Tetragonal KBaSb from first principles

KBaSb was modelled from KCaSb (P4/nmm; itself a constructed crystal) by replacing Ca by Ba.

The geometry is from HSE06 (VASP, 520 eV cutoff) under symmetry constraints. Values from r2SCAN (VASP) and the machine-learned potential PET-OMat-S follow a separate relaxation.

Computing times, on virtual CPUs of a shared AMD EPYC server
Method | k-points | One run
HSE06 (VASP) | 3×3×2 | 3.7 min on 4 CPUs
r2SCAN (VASP) | 5×5×3 | 2.4 min on 1 CPU
mBJ (VASP) | 5×5×3 | 6.6 min on 1 CPU
MVS (VASP) | 5×5×3 | 4.8 min on 1 CPU
r2SCAN0 (VASP) | 3×3×2 | 5.7 min on 2 CPUs
PET-OMat-S | n/a | under 1 s on 1 CPU
One run is the wall time to compute the 6-atom cell from scratch, at fixed geometry with those k-points, plus any analysis of its bands, orbitals and charges, which differs between methods. Semilocal runs correct the energies, forces and stresses of HSE06 (VASP) for a coarse k-mesh, and a single run's time leaves them out.

A machine-learned potential finds that this structure, once disturbed, distorts and gains at least 41 meV per atom. Spin-orbit coupling is left out of the properties listed below, though the crystal holds Sb. Optical values are for the mean permittivity over polarisations, from direct transitions, broadened by 0.1 eV or more, and lack excitons, local fields and phonons. They have a k-mesh of their own (10×10×6), which can leave them a few per cent off. For HSE06 they come from its own bands, often on a coarser mesh. The onset of absorption is not the band gap. In tests on known crystals, it was typically 23% too low in PBEsol and 8% too low in r2SCAN, but 9% too high with the hybrid HSE06. In tests on transparent crystals, the index at 589 nm was typically 11% too high in PBEsol and 6% too high in r2SCAN, and 3 or 4% off with the hybrid HSE06. The HSE06 k-mesh is coarse, which can put its gap about 0.05 eV off.

Property | Method and value
Band gap (eV) | HSE06 gives 1.34, r2SCAN gives 1.23
Formation energy (eV/atom) | HSE06 gives −0.819, r2SCAN gives −0.890, PET-OMat-S gives −0.696
Volume per atom (Å³) | HSE06 gives 49.85, r2SCAN gives 49.55, PET-OMat-S gives 50.24
Onset of strong absorption (10 per μm), in eV | HSE06 gives 2.27, r2SCAN gives 2.15
Reflectance at 589 nm (%) | HSE06 gives 26.4, r2SCAN gives 29.8
Refractive index at 589 nm | HSE06 gives 3.08, r2SCAN gives 3.35

In HSE06 the gap is nearly direct; the valence edge is mainly Sb p; the conduction edge is mainly Sb s. r2SCAN0 typically makes a semiconductor's gap 0.7 eV too wide. The hybrid r2SCAN0 in the program VASP disagrees on the band gap, giving 2.21 eV. rVV10 in the program Quantum ESPRESSO disagrees on the band gap, giving 0.64 eV.

At 0 K, PBEsol in the program VASP finds it unstable against strain.

The crystal is tetragonal (P4/nmm). Its primitive cell in fractional coordinates:
a, b, c = 5.911, 5.911, 8.561 Å; α, β, γ = 90°, 90°, 90°
K 0.5 0 0.3884
K 0 0.5 0.6116
Ba 0 0 0
Ba 0.5 0.5 0
Sb 0.5 0 0.789
Sb 0 0.5 0.211